Relaxed structures from a DFT study of these cases:
- an O vacancy near the interface of amorphous Al2O3 on amorphous InGa3Zn2O8
- an O vacancy with added N near the interface of amorphous Al2O3 on amorphous InGa3Zn2O8

They can include metastable forms and reference structures, such as a clean host or a free molecule. Learned potentials proposed many of the starting structures, and made any amorphous part.

A periodic cell (Al52Ga30In10NO157Zn20, charge -1), relaxed in r2SCAN:
270
Lattice="11 0 0 0 11 0 0 0 25.3497" pbc="T T T"
Ga 8.39 3.919 0.232
O 7.884 9.386 0.236
O 0.312 9.918 0.282
In 2.537 3.898 0.427
Zn 7.611 0.353 0.721
Zn 3.656 0.668 0.689
O 5.63 7.193 0.748
Ga 9.604 9.095 0.934
Ga 5.556 5.229 0.967
Ga 3.459 7.34 1.002
O 5.806 3.187 1.201
O 3.699 5.467 1.153
O 8.971 5.464 1.177
O 1.534 7.735 1.206
In 0.006 6.194 1.278
O 8.998 2.815 1.6
O 3.016 2.285 1.669
Zn 10.938 2.87 1.689
O 3.313 10.094 1.723
O 0.383 0.992 1.775
Zn 1.457 9.721 1.912
O 9.002 10.566 2.137
O 6.277 0.339 2.155
O 0.806 4.45 2.323
O 9.871 7.802 2.331
Ga 6.04 2.083 2.615
O 6.005 5.49 2.809
Zn 8.314 6.383 2.797
O 3.935 7.805 2.781
O 7.266 7.981 3.108
Ga 10.3 0.383 3.177
Zn 8.713 3.636 3.291
Ga 5.626 7.271 3.336
Ga 2.823 1.99 3.446
Ga 3.853 9.833 3.452
In 7.285 10.003 3.458
O 0.388 9.83 3.607
O 7.297 2.419 3.915
O 4.647 2.506 3.861
Zn 4.773 4.545 3.912
O 0.937 6.697 3.85
Ga 10.716 8.07 3.963
O 2.862 0.32 4.119
Ga 1.27 4.782 4.083
O 9.995 1.856 4.299
O 8.698 5.201 4.324
Zn 2.784 7.116 4.312
O 5.422 9.733 4.389
O 1.766 2.928 4.572
O 3.102 5.2 4.663
O 8.663 10.653 4.92
O 2.955 8.889 5.03
Ga 8.275 1.487 5.219
O 5.163 7.19 5.16
Zn 1.62 10.333 5.151
Ga 5.425 2.389 5.589
O 5.863 4.197 5.63
O 10.005 7.963 5.617
O 0.496 4.668 5.812
Zn 10.621 2.913 5.916
Ga 4.624 8.816 5.984
O 6.6 1.065 6.055
In 7.764 4.933 6.23
Zn 4.754 5.827 6.394
O 8.688 2.814 6.524
In 2.398 3.804 6.548
Zn 10.715 6.299 6.593
In 9.076 9.517 6.686
O 0.558 10.256 6.697
O 3.989 2.367 6.751
O 4.507 10.402 7.005
O 7.036 9.111 7.192
O 0.894 2.437 7.448
O 1.333 7.013 7.425
Ga 6.29 10.773 7.402
O 9.171 5.67 7.484
O 6.27 5.967 7.634
O 3.599 5.052 7.721
Zn 1.447 0.57 7.779
O 4.187 8.001 7.775
Ga 0.845 8.697 7.768
O 8.811 0.197 8.056
O 10.087 8.746 8.415
Ga 4.417 1.837 8.471
In 7.949 2.149 8.535
O 6.087 1.109 8.679
Zn 2.859 6.668 8.702
Ga 3.825 9.742 8.687
In 6.135 7.765 8.787
O 3.09 0.678 8.895
Ga 5.393 4.782 8.923
O 2 9.449 8.938
O 7.074 3.967 9.075
Ga 0.313 2.718 9.235
Zn 8.721 5.091 9.26
O 9.582 3.171 9.525
O 4.444 3.257 9.625
O 0.208 0.837 9.675
O 5.442 9.624 9.659
O 1.583 3.944 9.776
Ga 9.536 10.912 9.77
O 4.777 6.238 9.942
Ga 9.473 7.854 9.89
O 7.756 7.245 9.955
Zn 1.846 0.002 10.373
O 10.033 6.183 10.359
O 8.153 0.926 10.562
O 2.059 6.921 10.597
Ga 3.045 3.314 10.793
O 9.805 9.44 10.919
Zn 6.246 10.872 10.959
In 0.735 5.387 11.155
O 2.943 9.822 11.364
O 2.348 1.752 11.483
In 9.037 2.534 11.659
Ga 4.406 6.292 11.766
Zn 7.846 6.252 11.772
O 10.954 3.497 11.943
Ga 2.164 8.281 11.881
O 5.18 1.16 12.05
O 3.479 4.611 12.042
O 8.181 4.396 12.152
O 6.057 6.872 12.33
Zn 3.576 0.257 12.535
O 10.232 1.129 12.822
Ga 1.002 1.605 12.786
Ga 9.813 9.106 12.772
O 3.465 7.446 12.927
O 8.464 7.853 12.887
O 0.589 8.323 12.973
O 6.583 10.137 12.966
O 0.525 5.639 13.271
Ga 6.681 8.323 13.359
O 1.866 0.113 13.504
Ga 6.241 1.033 13.565
O 7.895 2.033 13.598
Zn 4.056 3.926 13.736
Al 0 4.032 13.658
Al 7.775 4.008 13.843
O 5.958 4.127 13.894
O 1.265 2.874 14.071
Al 0.632 7.054 14.265
O 9.657 10.086 14.315
Ga 9.39 1.018 14.579
O 9.52 3.867 14.571
O 7.672 5.626 14.781
Al 3.708 7.478 14.763
O 4.116 5.71 14.939
O 5.787 7.597 14.922
O 3.262 9.283 15.039
Al 5.89 5.526 15.101
Al 1.937 10.508 15.128
N 5.467 1.374 15.206
O 2.033 6.815 15.246
O 10.278 7.342 15.315
O 3.253 3.445 15.535
Al 9.896 9.075 15.776
Al 1.478 2.539 15.851
Al 2.557 5.164 15.851
Al 8.704 6.595 15.866
O 8.186 0.403 16.024
O 10.547 1.904 15.961
O 2.268 0.961 16.063
O 0.84 4.299 16.131
O 8.256 8.367 16.056
O 0.595 9.732 16.062
Al 4.819 2.781 16.175
Al 6.396 0.296 16.269
Al 9.924 3.638 16.393
O 5.697 9.742 16.402
O 5.818 4.247 16.518
Al 6.548 8.176 16.633
Al 4.026 9.368 16.634
O 8.175 2.984 16.962
O 9.146 5.232 16.954
O 4.139 7.668 16.956
O 6.974 6.452 17.132
Al 7.372 4.568 17.317
Al 8.296 1.363 17.52
O 2.708 5.35 17.601
O 2.955 10.209 17.646
O 4.379 2.006 17.711
O 1.66 2.574 17.83
Al 1.156 9.654 17.796
Al 2.756 1.037 17.917
O 6.686 0.619 18.079
Al 2.99 7.013 18.125
Al 1.276 4.392 18.238
O 1.522 7.984 18.212
O 10.419 3.497 18.255
O 10.353 9.172 18.294
O 6.89 8.615 18.386
O 1.018 0.255 18.638
Al 0.084 1.872 18.613
O 0.241 5.779 18.638
O 9.507 0.899 18.658
Al 7.386 6.952 18.883
Al 9.571 5.104 18.95
Al 10.875 7.487 18.983
O 7.624 4.83 19.074
O 9.116 6.929 19.101
Al 5.147 1.678 19.273
Al 6.495 10.114 19.335
Al 9.581 10.284 19.437
O 3.501 0.936 19.721
O 4.864 9.419 19.711
O 3.595 6.865 19.768
O 2.01 4.288 20.039
O 6.046 3.013 20.117
O 6.108 6.533 20.062
O 8.052 10.031 20.221
O 0.606 1.938 20.327
Al 1.08 0.193 20.531
O 5.991 0.587 20.477
Al 6.297 4.796 20.481
O 2.15 9.738 20.594
O 9.889 4.746 20.689
O 0.283 7.539 20.714
Al 5.034 7.873 20.655
Al 3.8 10.428 20.689
Al 3.056 5.538 20.777
O 10.514 10.424 20.882
Al 1.457 3.108 21.246
Al 6.711 1.921 21.443
O 4.492 4.681 21.381
Al 0.155 5.858 21.53
Al 1.819 8.161 21.557
O 6.342 8.591 21.709
O 1.926 6.28 21.913
O 3.694 8.264 21.894
Al 7.721 9.572 21.907
O 8.377 2.392 21.975
O 7.297 4.932 22.029
Al 8.986 4.269 22.158
O 1.175 0.402 22.327
O 2.826 2.502 22.259
O 0.549 4.032 22.408
O 4.074 10.979 22.442
Al 4.261 3.47 22.655
Al 10.748 10.205 22.656
O 7.227 0.113 22.846
O 5.747 2.514 22.821
O 9.896 6.057 22.788
O 9.207 9.073 22.755
Al 2.645 0.879 23.06
O 0.924 8.837 23.068
Al 8.551 1.377 23.453
Al 6.671 5.796 23.454
O 5.096 6.417 23.454
Al 4.315 7.943 23.49
Al 5.51 10.815 23.517
Al 9.346 7.49 23.574
O 10.059 0.509 23.898
O 9.353 3.798 23.951
Al 0.118 4.005 24.078
O 7.677 7.125 24.075
O 5.464 9.174 24.192
O 4.141 3.529 24.421
O 2.981 8.024 24.646
O 2.211 0.593 24.714
Al 5.788 2.624 24.755
O 6.718 4.594 24.83
Al 1.155 8.395 24.805
O 5.186 0.9 24.866
O 7.608 1.933 24.858
O 0.995 5.196 25.018
O 10.362 7.717 25.015
O 0.595 2.623 25.089
Al 6.667 8.212 25.093
Al 0.494 0.776 25.243

A periodic cell (Al52Ga30In10NO157Zn20, charge -1), relaxed in r2SCAN:
270
Lattice="11 0 0 0 11 0 0 0 25.3497" pbc="T T T"
Ga 8.348 3.897 0.222
O 7.848 9.363 0.23
O 0.266 9.895 0.274
In 2.493 3.893 0.423
Zn 7.545 0.317 0.704
Zn 3.58 0.678 0.671
O 5.613 7.188 0.77
Ga 9.568 9.078 0.928
Ga 5.524 5.225 0.954
Ga 3.401 7.33 1.003
O 3.665 5.462 1.148
O 5.759 3.179 1.198
O 8.927 5.454 1.165
O 1.485 7.718 1.197
In 10.959 6.177 1.251
O 8.963 2.813 1.603
O 2.965 2.288 1.676
Zn 10.911 2.854 1.691
O 3.274 10.101 1.717
O 0.338 0.971 1.754
Zn 1.421 9.715 1.893
O 8.972 10.544 2.132
O 6.264 0.341 2.179
O 0.76 4.452 2.332
O 9.855 7.79 2.335
Ga 6.032 2.088 2.611
O 5.994 5.489 2.794
Zn 8.291 6.398 2.778
O 3.903 7.814 2.77
O 7.249 7.989 3.118
Ga 10.273 0.366 3.167
Zn 8.69 3.675 3.268
Ga 5.604 7.277 3.288
Ga 3.834 9.85 3.438
Ga 2.816 2.008 3.459
In 7.28 10.007 3.476
O 0.377 9.829 3.606
O 7.281 2.445 3.925
O 4.644 2.527 3.863
Zn 4.773 4.563 3.913
O 0.95 6.709 3.873
Ga 10.715 8.065 3.962
O 2.855 0.336 4.121
Ga 1.26 4.8 4.082
O 10.015 1.864 4.273
O 8.718 5.232 4.307
Zn 2.798 7.122 4.333
O 5.405 9.758 4.382
O 1.749 2.937 4.587
O 3.102 5.195 4.667
O 8.688 10.678 4.905
O 2.943 8.907 5.032
O 5.132 7.21 5.13
Zn 1.605 10.348 5.143
Ga 8.315 1.521 5.198
Ga 5.491 2.434 5.563
O 5.913 4.244 5.618
O 10.052 8.001 5.643
O 0.529 4.699 5.833
Zn 10.712 2.902 5.88
Ga 4.613 8.844 5.962
O 6.654 1.111 6.073
In 7.824 4.978 6.224
Zn 4.817 5.853 6.395
O 8.758 2.858 6.486
In 2.446 3.853 6.544
Zn 10.778 6.339 6.616
O 4.056 2.426 6.738
In 9.166 9.586 6.694
O 0.601 10.288 6.726
O 4.542 10.441 6.979
O 7.129 9.168 7.193
Ga 6.319 10.799 7.382
O 0.968 2.461 7.454
O 9.216 5.729 7.483
O 1.372 7.06 7.491
O 6.333 6.016 7.623
O 3.66 5.09 7.729
Zn 1.502 0.589 7.832
O 4.241 8.046 7.773
Ga 0.903 8.75 7.824
O 8.928 0.269 8.049
Ga 4.472 1.925 8.456
In 8.075 2.21 8.481
O 10.15 8.872 8.491
O 6.159 1.176 8.668
Zn 2.941 6.705 8.711
Ga 3.887 9.788 8.674
In 6.219 7.819 8.761
O 3.185 0.736 8.904
Ga 5.485 4.832 8.933
O 7.164 4.005 9.048
O 2.069 9.522 8.975
Ga 0.408 2.753 9.246
Zn 8.831 5.135 9.266
O 9.678 3.224 9.51
O 5.545 9.714 9.575
O 0.323 0.87 9.708
O 4.533 3.308 9.655
O 1.676 3.977 9.793
Ga 9.654 10.928 9.764
O 4.886 6.295 9.941
O 7.836 7.28 9.942
Ga 9.55 7.91 9.936
O 10.183 6.248 10.3
Zn 2.032 0.102 10.454
O 8.256 0.996 10.514
Zn 6.317 0.25 10.569
O 2.234 6.963 10.652
Ga 3.126 3.351 10.833
O 9.818 9.482 10.99
In 0.846 5.436 11.162
O 3.112 9.86 11.408
O 2.452 1.798 11.544
In 9.143 2.582 11.653
Zn 7.828 6.315 11.715
Ga 4.407 6.375 11.748
O 0.008 3.546 11.944
Ga 2.263 8.357 11.93
O 5.344 1.111 11.955
O 8.293 4.503 12.102
O 3.505 4.691 12.051
O 6.072 6.912 12.356
Zn 3.818 0.189 12.716
O 10.304 1.097 12.819
Ga 1.091 1.573 12.827
Ga 9.86 9.106 12.844
O 8.522 7.821 12.934
O 3.51 7.474 13.007
O 0.66 8.351 12.98
O 0.645 5.662 13.267
Ga 6.122 1.942 13.415
O 1.984 0.094 13.513
O 6.01 3.804 13.519
Ga 6.742 8.216 13.51
O 8.032 2.176 13.566
Al 0.05 4.075 13.658
O 6.57 9.993 13.695
Zn 4.121 4.13 13.789
Al 7.825 4.125 13.775
O 1.268 2.881 14.076
Al 0.728 7.076 14.259
O 9.722 10.034 14.419
Ga 9.409 0.967 14.564
O 9.553 4.079 14.581
O 7.511 5.628 14.764
Al 3.757 7.51 14.845
N 5.325 1.328 14.968
O 4.203 5.713 15.026
O 5.776 7.605 15.068
O 3.369 9.321 15.076
Al 2.013 10.502 15.146
Al 6.4 10.878 15.206
O 2.095 6.809 15.278
O 10.353 7.294 15.302
O 3.254 3.464 15.522
Al 5.886 5.777 15.598
Al 8.8 6.489 15.699
O 8.038 0.372 15.848
Al 1.46 2.545 15.847
O 10.529 1.922 15.877
Al 2.56 5.148 15.892
Al 9.964 9.005 15.924
O 0.693 9.664 16.036
O 2.262 0.976 16.062
Al 4.773 2.65 16.122
O 0.846 4.303 16.148
O 8.297 8.206 16.075
Al 9.857 3.589 16.38
O 5.836 4.113 16.434
O 5.778 9.806 16.47
Al 6.617 8.227 16.698
Al 4.106 9.411 16.704
O 8.145 2.876 16.929
O 9.018 5.194 16.923
O 4.084 7.692 16.991
O 6.704 6.378 17.162
Al 7.344 4.409 17.338
Al 8.011 1.205 17.416
O 2.689 5.342 17.635
O 2.949 10.222 17.645
O 4.343 1.991 17.682
O 1.591 2.546 17.82
Al 1.192 9.637 17.766
Al 2.738 1.052 17.92
Al 2.942 7.015 18.148
O 10.247 9.119 18.103
O 10.348 3.472 18.221
Al 1.226 4.365 18.215
O 1.469 7.977 18.24
O 6.592 0.633 18.316
O 6.909 8.557 18.434
O 9.407 0.812 18.459
Al 10.974 1.816 18.55
O 0.948 0.206 18.6
O 0.171 5.755 18.574
Al 9.522 5.067 18.943
Al 7.306 6.85 18.898
Al 10.809 7.452 18.945
O 7.562 4.783 19.066
O 9.047 6.877 19.089
Al 5.195 1.58 19.201
Al 6.449 10.086 19.344
Al 9.516 10.253 19.334
O 3.46 0.946 19.683
O 4.814 9.365 19.675
O 3.531 6.836 19.786
O 1.923 4.266 20.031
O 6.022 2.933 20.129
O 6.033 6.462 20.082
O 8.017 10.063 20.222
O 0.514 1.891 20.272
Al 1.048 0.149 20.478
Al 6.217 4.72 20.503
O 5.79 0.485 20.62
O 2.178 9.744 20.599
O 9.839 4.714 20.674
O 0.249 7.51 20.671
Al 4.978 7.84 20.651
Al 3.853 10.486 20.677
Al 2.991 5.496 20.779
O 10.495 10.327 20.775
Al 1.368 3.056 21.211
O 4.426 4.623 21.381
Al 6.628 1.844 21.469
Al 0.106 5.836 21.516
Al 1.801 8.146 21.526
O 6.309 8.556 21.675
O 1.866 6.249 21.912
O 3.659 8.198 21.903
Al 7.668 9.558 21.889
O 8.309 2.345 21.977
O 7.247 4.887 22.027
Al 8.936 4.218 22.141
O 2.743 2.457 22.238
O 1.076 0.385 22.283
O 0.476 3.982 22.389
O 3.987 10.936 22.489
Al 10.691 10.167 22.588
Al 4.184 3.408 22.65
O 9.161 9.053 22.723
O 5.682 2.475 22.841
O 9.854 6.04 22.769
O 7.171 0.083 22.865
Al 2.547 0.833 23.036
O 0.879 8.815 23.039
Al 6.633 5.767 23.446
Al 8.496 1.341 23.455
O 5.057 6.383 23.49
Al 4.272 7.909 23.495
Al 5.443 10.793 23.532
Al 9.305 7.472 23.552
O 10.004 0.473 23.88
O 9.302 3.783 23.941
Al 0.069 3.976 24.064
O 7.639 7.103 24.058
O 5.427 9.142 24.183
O 4.075 3.488 24.418
O 2.937 8.013 24.646
O 2.137 0.57 24.697
Al 5.737 2.6 24.758
O 6.676 4.573 24.828
Al 1.108 8.384 24.781
O 5.156 0.869 24.9
O 7.566 1.915 24.864
O 0.951 5.17 25.002
O 10.317 7.699 24.999
O 0.533 2.602 25.084
Al 6.633 8.188 25.08
Al 0.423 0.753 25.223

A periodic cell (Al52Ga30In10NO157Zn20, net moment 1 μB), relaxed in r2SCAN:
270
Lattice="11 0 0 0 11 0 0 0 25.3497" pbc="T T T"
O 7.88 9.425 0.224
Ga 8.335 3.972 0.299
O 0.309 9.96 0.275
In 2.523 3.934 0.464
Zn 7.596 0.372 0.664
Zn 3.658 0.697 0.706
O 5.594 7.233 0.708
Ga 9.599 9.128 0.933
Ga 5.538 5.272 0.961
Ga 3.465 7.392 0.98
O 5.854 3.232 1.203
O 3.687 5.512 1.151
O 8.984 5.51 1.151
O 1.537 7.776 1.197
In 0.025 6.235 1.304
O 9 2.853 1.616
O 3.041 2.315 1.682
Zn 10.936 2.9 1.724
O 3.313 10.106 1.706
O 0.393 1.026 1.792
Zn 1.454 9.748 1.913
O 6.288 0.366 2.129
O 9.01 10.597 2.119
O 0.841 4.47 2.319
O 9.873 7.829 2.326
Ga 6.053 2.101 2.609
O 6.011 5.529 2.791
Zn 8.313 6.402 2.793
O 3.941 7.832 2.77
O 7.267 8.011 3.055
Ga 10.298 0.396 3.186
Zn 8.734 3.624 3.339
Ga 5.633 7.307 3.336
Ga 3.855 9.844 3.435
In 7.295 10.031 3.43
Ga 2.843 2.001 3.455
O 0.391 9.848 3.607
O 0.932 6.705 3.831
O 7.298 2.415 3.929
O 4.666 2.515 3.861
Zn 4.794 4.555 3.895
Ga 10.719 8.089 3.959
O 2.864 0.326 4.109
Ga 1.297 4.792 4.091
O 9.999 1.89 4.289
O 8.706 5.224 4.315
Zn 2.783 7.133 4.281
O 5.433 9.749 4.358
O 1.788 2.939 4.579
O 3.125 5.226 4.643
O 8.691 10.671 4.891
O 2.961 8.898 5.016
Ga 8.286 1.493 5.23
O 5.197 7.213 5.157
Zn 1.63 10.346 5.158
Ga 5.462 2.393 5.585
O 5.884 4.208 5.607
O 9.997 7.959 5.603
O 0.515 4.668 5.817
Zn 10.645 2.907 5.927
Ga 4.636 8.838 5.956
O 6.633 1.076 6.1
In 7.77 4.962 6.219
Zn 4.753 5.825 6.354
O 8.709 2.836 6.519
In 2.408 3.769 6.562
Zn 10.721 6.301 6.565
In 9.094 9.536 6.661
O 0.535 10.238 6.679
O 4.031 2.376 6.754
O 4.52 10.418 6.976
O 7.059 9.118 7.165
O 0.91 2.395 7.446
O 1.325 7.006 7.435
O 9.172 5.71 7.483
Ga 6.291 10.763 7.451
O 6.272 5.97 7.61
O 3.62 5.041 7.694
O 4.176 8.014 7.742
Zn 1.426 0.506 7.84
Ga 0.844 8.693 7.764
O 8.826 0.197 8.068
O 10.079 8.748 8.401
Ga 4.445 1.853 8.478
In 7.962 2.14 8.501
Ga 3.821 9.755 8.649
O 6.112 1.128 8.707
Zn 2.88 6.656 8.651
In 6.129 7.78 8.726
O 3.127 0.685 8.892
Ga 5.402 4.786 8.892
O 1.991 9.491 8.913
O 7.088 3.965 9.055
Ga 0.349 2.666 9.245
Zn 8.771 5.01 9.213
O 9.602 3.122 9.502
O 4.459 3.275 9.636
O 5.475 9.67 9.563
O 0.245 0.79 9.685
O 1.595 3.943 9.733
Ga 9.418 7.831 9.826
Ga 9.566 10.883 9.769
O 4.764 6.255 9.893
O 7.687 7.307 9.988
O 9.965 6.171 10.362
Zn 1.998 0.075 10.453
O 8.188 0.865 10.623
O 2.079 6.864 10.566
Ga 3.041 3.305 10.788
O 9.77 9.38 10.905
Zn 6.267 10.839 10.983
In 0.704 5.367 11.084
O 3.006 9.728 11.322
O 2.304 1.778 11.433
In 9.106 2.492 11.64
Zn 7.824 6.164 11.648
Ga 4.35 6.236 11.694
Ga 2.154 8.231 11.818
O 10.926 3.534 11.887
O 5.196 1.12 12.104
O 8.183 4.344 12.138
O 3.47 4.585 12.056
O 6.017 6.509 12.402
Ga 9.769 8.977 12.719
O 5.931 9.713 12.734
Zn 4.068 10.553 12.724
O 10.379 1.14 12.862
Ga 1.205 1.468 12.867
O 3.47 7.414 12.912
O 8.374 7.766 12.893
O 0.584 8.265 12.912
O 0.644 5.58 13.226
Ga 6.529 8.088 13.233
O 2.097 0.004 13.522
Ga 6.114 1.792 13.493
O 8.005 2.038 13.634
Al 0.047 3.988 13.59
O 5.992 3.634 13.773
Al 7.821 4.023 13.835
Zn 4.113 4.077 13.777
O 1.303 2.844 14.073
Al 0.695 7 14.188
O 9.648 10.009 14.232
Ga 9.467 0.972 14.523
O 9.572 3.991 14.558
Al 3.721 7.451 14.732
O 7.514 5.541 14.806
O 4.19 5.677 15.007
O 5.766 7.596 14.969
O 3.299 9.234 15.07
O 2.068 6.78 15.224
O 10.306 7.285 15.196
Al 1.981 10.47 15.164
N 5.553 1.466 15.313
O 3.246 3.45 15.59
Al 5.881 5.773 15.574
Al 8.761 6.51 15.703
Al 9.921 9.016 15.684
O 8.279 0.369 15.936
O 10.571 1.916 15.935
Al 1.47 2.528 15.863
Al 2.526 5.151 15.891
O 8.305 8.26 16.043
O 2.307 0.956 16.074
O 0.583 9.711 16.058
Al 6.536 0.219 16.24
O 0.84 4.298 16.15
O 5.679 9.755 16.327
Al 4.716 2.815 16.362
Al 9.952 3.652 16.366
O 5.809 4.186 16.592
Al 6.601 8.222 16.613
Al 4.035 9.31 16.687
O 8.198 2.929 16.893
O 9.084 5.231 16.915
O 4.138 7.623 17.014
O 6.787 6.418 17.101
Al 7.406 4.46 17.346
Al 8.38 1.312 17.469
O 2.701 5.34 17.633
O 2.929 10.176 17.643
O 4.341 1.942 17.84
O 1.65 2.574 17.845
Al 1.115 9.632 17.824
O 6.851 0.485 17.98
Al 2.693 0.986 17.968
O 10.393 3.506 18.244
Al 2.962 7.005 18.171
O 1.488 7.959 18.209
Al 1.253 4.397 18.264
O 6.875 8.607 18.349
O 10.348 9.175 18.354
O 1.012 0.266 18.622
Al 0.074 1.889 18.635
O 0.202 5.783 18.611
O 9.538 0.9 18.66
Al 7.33 6.932 18.859
Al 9.549 5.108 18.963
Al 10.828 7.482 18.997
O 7.616 4.783 19.072
O 9.06 6.912 19.065
Al 6.482 10.154 19.289
Al 4.92 1.754 19.507
Al 9.559 10.298 19.474
O 4.853 9.415 19.693
O 3.342 0.885 19.845
O 3.558 6.88 19.812
O 6.057 6.492 20.012
O 1.982 4.318 20.063
O 5.961 3.016 20.222
O 8.017 10.035 20.213
O 0.593 1.965 20.334
O 5.953 0.606 20.378
Al 1.096 0.218 20.532
Al 6.242 4.779 20.521
Al 5.041 7.864 20.643
O 2.058 9.688 20.554
O 9.881 4.781 20.696
O 0.214 7.511 20.734
Al 3.022 5.563 20.827
Al 3.732 10.288 20.765
O 10.498 10.486 20.9
Al 1.446 3.123 21.268
O 4.453 4.713 21.418
Al 6.728 1.78 21.551
Al 0.133 5.859 21.58
Al 1.744 8.178 21.568
O 6.361 8.517 21.684
O 3.681 8.388 21.864
Al 7.662 9.61 21.909
O 8.378 2.465 21.962
O 7.267 4.992 22.034
O 1.903 6.329 21.955
Al 8.938 4.33 22.129
O 1.189 0.422 22.32
O 2.822 2.544 22.277
O 4.046 0.003 22.45
O 0.546 4.07 22.422
O 7.061 0.168 22.693
Al 4.259 3.504 22.695
Al 10.712 10.275 22.672
O 9.848 6.027 22.846
O 9.166 9.136 22.774
O 5.734 2.539 22.852
Al 2.64 0.919 23.07
O 0.876 8.874 23.063
Al 6.635 5.867 23.448
O 5.051 6.467 23.401
Al 4.298 8.007 23.468
Al 5.479 10.864 23.524
Al 8.824 1.838 23.578
Al 9.323 7.532 23.579
O 10.106 0.638 23.921
O 9.358 3.667 23.946
Al 0.131 4.051 24.098
O 7.654 7.175 24.073
O 5.46 9.215 24.171
O 4.138 3.567 24.456
O 2.963 8.076 24.62
O 2.218 0.64 24.723
Al 5.783 2.646 24.763
O 6.719 4.66 24.821
Al 1.139 8.437 24.801
O 5.188 0.928 24.892
O 7.604 1.984 24.86
O 0.985 5.254 25.022
O 10.351 7.756 25.011
O 0.618 2.679 25.115
Al 6.652 8.264 25.092
Al 0.518 0.819 25.275
